Relaxed structures: Pnma PbCl2(001) on P42/n Ag4SiO4(101)

2 cells of PbCl2(001) on 1 of Ag4SiO4(101), with [100] along [010]; the film is strained by −2.3% and −3.3% in the plane and +2.9% along its normal. The learned potential PET-MAD placed the film on the substrate, for up to three pairs of terminations. DFT then relaxed up to 6 Å on each side of the interface, with the rest of the substrate held and the rest of the film rigid, and the same atoms of each slab alone.

The interface (48 Ag, 32 Cl, 48 O, 16 Pb and 12 Si atoms), relaxed in r2SCAN+rVV10:
156
Lattice="7.3961 0 0 0 8.7504 0 0 0 56" pbc="T T F"
O 0.759 3.264 7.324
Ag 1.616 1.443 7.508
Ag 5.052 5.008 7.559
O 2.464 8.317 7.679
O 4.976 0.315 8.179
Ag 4.138 2.467 8.271
Ag 0.98 6.978 8.259
O 7.091 5.389 8.585
Si 0.152 3.791 8.71
Si 3.741 8.165 8.713
O 4.182 6.602 8.847
O 6.176 2.993 9.143
Ag 2.92 4.978 9.413
Ag 6.529 0.443 9.591
O 1.25 3.72 9.938
O 3.211 8.69 10.197
Ag 2.342 1.916 10.307
Ag 6.147 6.161 10.412
Ag 5.088 3.384 10.954
O 0.452 0.692 11.241
Ag 1.316 7.492 11.352
O 2.425 5.73 11.699
Ag 4.534 0.236 11.816
Ag 0.804 4.439 12.24
O 4.966 6.502 12.174
O 6.903 2.802 12.6
Si 0 1.245 12.712
Si 3.698 5.62 12.712
O 4.191 4.064 12.824
O 6.14 0.334 13.232
Ag 2.895 2.44 13.236
Ag 6.593 6.607 13.567
O 1.256 1.167 13.758
Ag 2.408 8.172 14.094
O 3.205 6.187 14.166
Ag 6.106 3.588 14.424
Ag 4.989 0.779 14.952
O 0.493 6.93 15.21
Ag 1.29 4.945 15.282
O 2.442 3.2 15.618
Ag 4.501 6.51 15.81
Ag 0.803 1.926 16.14
O 4.954 4.033 16.144
O 6.903 0.303 16.552
Si 3.698 3.121 16.664
Si 0 7.497 16.664
O 4.191 1.565 16.776
O 6.14 6.585 17.184
Ag 2.895 8.692 17.189
Ag 6.593 4.108 17.519
O 1.256 7.418 17.711
Ag 2.408 5.673 18.046
O 3.205 3.688 18.119
Ag 6.106 1.089 18.377
Ag 4.989 7.03 18.904
Ag 1.29 2.446 19.235
O 0.493 4.431 19.162
O 2.442 0.701 19.57
Ag 4.501 4.011 19.762
O 4.954 1.534 20.097
Ag 0.803 8.178 20.092
O 6.903 6.555 20.505
Si 3.698 0.623 20.617
Si 0 4.998 20.617
O 4.191 7.816 20.729
O 6.14 4.086 21.137
Ag 2.895 6.193 21.141
Ag 6.593 1.609 21.471
O 1.256 4.919 21.663
Ag 2.408 3.174 21.999
O 3.205 1.189 22.071
Ag 6.106 7.341 22.329
Ag 4.989 4.531 22.857
O 0.493 1.933 23.115
Ag 1.29 8.698 23.187
O 2.442 6.953 23.523
Ag 4.501 1.512 23.715
Ag 0.803 5.679 24.045
O 4.954 7.786 24.049
O 6.903 4.056 24.457
Si 0 2.499 24.569
Si 3.698 6.874 24.569
O 4.191 5.317 24.681
Ag 2.91 3.647 25.018
O 6.142 1.586 25.087
Ag 6.588 7.905 25.469
O 1.259 2.387 25.596
Ag 2.407 0.647 25.919
O 3.221 7.429 26.035
Ag 5.995 4.831 26.302
Ag 4.97 2.012 26.794
Ag 1.167 6.23 26.946
O 0.494 8.283 27.136
O 2.329 4.456 27.248
Ag 4.533 7.747 27.691
Ag 0.644 3.242 27.852
O 4.783 5.288 28.021
Si 3.5 4.366 28.398
O 6.822 1.594 28.47
O 4.027 2.814 28.531
Si 7.301 0.045 28.594
Ag 2.721 1.245 28.926
O 6.107 7.84 29.107
Ag 6.733 5.632 29.242
Ag 2.063 6.786 29.583
O 1.203 8.713 29.658
O 2.8 4.829 29.799
Ag 6.081 2.918 30.065
Cl 4 2.392 31.735
Cl 4.051 7.01 31.713
Cl 6.702 4.683 31.754
Pb 2.378 4.68 32.091
Pb 1.929 0.285 32.246
Cl 6.515 0.398 32.277
Cl 1.25 2.55 33.887
Cl 1.216 6.85 33.859
Pb 5.655 6.992 34.022
Pb 5.728 2.462 34.109
Cl 3.906 4.721 34.647
Cl 3.792 0.338 34.705
Cl 0.069 0.346 36.26
Cl 0.099 4.705 36.303
Pb 2.036 2.52 36.831
Pb 2.036 6.895 36.831
Cl 5.024 2.526 37.045
Cl 5.024 6.901 37.045
Cl 2.895 0.337 38.492
Cl 2.895 4.712 38.492
Pb 5.884 0.341 38.705
Pb 5.884 4.716 38.705
Cl 0.427 2.532 39.281
Cl 0.427 6.907 39.281
Cl 4.127 2.53 40.92
Cl 4.127 6.905 40.92
Pb 2.181 0.338 41.488
Pb 2.181 4.713 41.488
Cl 6.588 0.339 41.703
Cl 6.588 4.714 41.703
Cl 1.325 2.526 43.151
Cl 1.325 6.902 43.151
Pb 5.737 2.52 43.366
Pb 5.737 6.895 43.366
Cl 3.8 0.339 43.918
Cl 3.8 4.714 43.918
Cl 0.064 0.341 45.595
Cl 0.064 4.717 45.595
Pb 2.032 2.529 46.348
Cl 4.952 2.523 46.33
Pb 2.032 6.904 46.348
Cl 4.952 6.898 46.33
Pb 5.906 0.338 47.885
Pb 5.906 4.713 47.885
Cl 2.855 0.34 48.008
Cl 2.855 4.715 48.008
Cl 0.234 2.524 48.645
Cl 0.234 6.899 48.645

The strained slab of Pnma PbCl2(001) alone (32 Cl and 16 Pb atoms), relaxed in r2SCAN+rVV10:
48
Lattice="7.3961 0 0 0 8.7504 0 0 0 30.24" pbc="T T F"
Cl 0.199 1.809 6.568
Cl 0.197 6.182 6.569
Cl 4.974 3.994 7.212
Cl 4.976 8.37 7.21
Pb 1.922 3.993 7.332
Pb 1.922 8.366 7.331
Cl 2.886 1.804 8.883
Pb 5.801 1.804 8.871
Cl 2.886 6.179 8.886
Pb 5.801 6.18 8.871
Cl 0.373 3.993 9.622
Cl 0.375 8.368 9.622
Cl 4.032 3.996 11.292
Cl 4.031 8.371 11.293
Pb 2.099 1.803 11.858
Pb 2.099 6.178 11.858
Cl 6.507 1.809 12.072
Cl 6.507 6.184 12.072
Cl 1.24 3.995 13.519
Cl 1.24 8.371 13.519
Pb 5.647 4 13.731
Pb 5.647 8.375 13.731
Cl 3.708 1.815 14.307
Cl 3.708 6.19 14.307
Cl 0.009 1.813 15.947
Cl 0.009 6.189 15.947
Pb 1.954 3.996 16.514
Pb 1.954 8.371 16.514
Cl 4.943 3.997 16.729
Cl 4.943 8.372 16.729
Cl 2.81 1.81 18.178
Cl 2.81 6.185 18.178
Pb 5.794 1.803 18.392
Pb 5.794 6.179 18.392
Cl 0.335 3.997 18.945
Cl 0.335 8.373 18.945
Cl 4.071 4 20.622
Cl 4.071 8.375 20.622
Pb 2.103 1.812 21.375
Cl 6.579 1.806 21.357
Pb 2.103 6.187 21.375
Cl 6.579 6.181 21.357
Pb 5.625 3.996 22.912
Pb 5.625 8.371 22.912
Cl 1.28 3.998 23.034
Cl 1.28 8.373 23.034
Cl 3.902 1.807 23.672
Cl 3.902 6.182 23.672

The interface (48 Ag, 32 Cl, 48 O, 16 Pb and 12 Si atoms), relaxed in r2SCAN+rVV10:
156
Lattice="7.3961 0 0 0 8.7504 0 0 0 56" pbc="T T F"
Ag 6.712 8.604 7.231
O 0.667 3.166 7.382
Ag 1.577 1.387 7.566
O 2.452 8.267 7.726
O 4.871 0.406 8.241
Ag 1.083 6.804 8.215
Ag 4.123 2.648 8.396
O 7.098 5.382 8.638
Si 0.122 3.794 8.764
Si 3.706 8.124 8.8
O 4.222 6.611 8.887
O 6.191 2.985 9.293
Ag 2.97 5.006 9.44
Ag 6.347 0.577 9.859
O 1.305 3.734 9.938
Ag 2.32 1.918 10.346
O 3.192 8.706 10.261
Ag 6.059 6.109 10.407
Ag 5.09 3.403 11.069
O 0.46 0.684 11.348
Ag 1.295 7.472 11.459
O 2.426 5.729 11.797
Ag 4.45 0.204 11.977
Ag 0.807 4.42 12.271
O 4.973 6.487 12.253
O 6.903 2.802 12.699
Si 0 1.245 12.811
Si 3.698 5.62 12.811
O 4.191 4.064 12.923
O 6.14 0.334 13.331
Ag 2.895 2.44 13.335
Ag 6.593 6.607 13.665
O 1.256 1.167 13.857
Ag 2.408 8.172 14.193
O 3.205 6.187 14.265
Ag 6.106 3.588 14.523
Ag 4.989 0.779 15.051
O 0.493 6.93 15.309
Ag 1.29 4.945 15.381
O 2.442 3.2 15.717
Ag 4.501 6.51 15.908
Ag 0.803 1.926 16.238
O 4.954 4.033 16.243
O 6.903 0.303 16.651
Si 3.698 3.121 16.763
Si 0 7.497 16.763
O 4.191 1.565 16.875
O 6.14 6.585 17.283
Ag 2.895 8.692 17.288
Ag 6.593 4.108 17.618
O 1.256 7.418 17.809
Ag 2.408 5.673 18.145
O 3.205 3.688 18.217
Ag 6.106 1.089 18.475
Ag 4.989 7.03 19.003
Ag 1.29 2.446 19.333
O 0.493 4.431 19.261
O 2.442 0.701 19.669
Ag 4.501 4.011 19.861
O 4.954 1.534 20.196
Ag 0.803 8.178 20.191
O 6.903 6.555 20.604
Si 3.698 0.623 20.715
Si 0 4.998 20.715
O 4.191 7.816 20.828
O 6.14 4.086 21.235
Ag 2.895 6.193 21.24
Ag 6.593 1.609 21.57
O 1.256 4.919 21.762
Ag 2.408 3.174 22.098
O 3.205 1.189 22.17
Ag 6.106 7.341 22.428
Ag 4.989 4.531 22.956
O 0.493 1.933 23.214
Ag 1.29 8.698 23.286
O 2.442 6.953 23.621
Ag 4.501 1.512 23.813
Ag 0.803 5.679 24.143
O 4.954 7.786 24.148
O 6.903 4.056 24.556
Si 0 2.499 24.668
Si 3.698 6.874 24.668
O 4.191 5.317 24.78
O 6.133 1.604 25.193
Ag 2.899 3.688 25.192
Ag 6.598 7.873 25.509
O 1.266 2.405 25.696
Ag 2.425 0.662 26.021
O 3.23 7.427 26.135
Ag 6.053 4.789 26.407
Ag 5.012 1.996 26.976
Ag 1.281 6.134 27.07
O 0.536 8.176 27.116
O 2.455 4.397 27.576
Ag 4.574 7.72 27.754
Ag 0.747 3.199 28.059
O 4.943 5.213 28.168
O 6.914 1.558 28.489
Si 7.387 0.005 28.562
Si 3.675 4.337 28.681
O 4.148 2.768 28.838
Ag 2.768 1.237 29.06
O 6.153 7.875 29.135
Ag 6.839 5.594 29.322
O 1.3 8.617 29.591
Ag 2.314 6.784 29.66
O 3.121 4.912 30.105
Ag 5.372 1.397 30.359
Cl 0.167 6.091 31.729
Cl 0.239 1.925 31.796
Pb 2.276 4.096 32.165
Pb 1.933 8.483 32.338
Cl 4.962 8.471 32.25
Cl 5.104 3.906 32.358
Cl 2.943 6.218 33.901
Cl 2.909 1.798 34.003
Pb 5.846 1.822 34.15
Pb 5.887 6.077 34.153
Cl 0.373 8.322 34.718
Cl 0.372 4.034 34.799
Cl 4.071 4.006 36.343
Cl 4.057 8.36 36.38
Pb 2.108 1.801 36.917
Pb 2.108 6.176 36.917
Cl 6.516 1.806 37.132
Cl 6.516 6.182 37.132
Cl 1.249 3.993 38.578
Cl 1.249 8.368 38.578
Pb 5.657 3.997 38.791
Pb 5.657 8.372 38.791
Cl 3.717 1.812 39.367
Cl 3.717 6.187 39.367
Cl 0.018 1.811 41.007
Cl 0.018 6.186 41.007
Pb 1.963 3.994 41.574
Pb 1.963 8.369 41.574
Cl 4.953 3.995 41.789
Cl 4.953 8.37 41.789
Cl 2.819 1.807 43.238
Cl 2.819 6.182 43.238
Pb 5.804 1.801 43.452
Pb 5.804 6.176 43.452
Cl 0.344 3.995 44.005
Cl 0.344 8.37 44.005
Cl 4.08 3.997 45.681
Cl 4.08 8.372 45.681
Pb 2.113 1.81 46.435
Cl 6.588 1.804 46.416
Pb 2.113 6.185 46.435
Cl 6.588 6.179 46.416
Pb 5.634 3.994 47.972
Pb 5.634 8.369 47.972
Cl 1.29 3.995 48.094
Cl 1.29 8.371 48.094
Cl 3.911 1.805 48.731
Cl 3.911 6.18 48.731
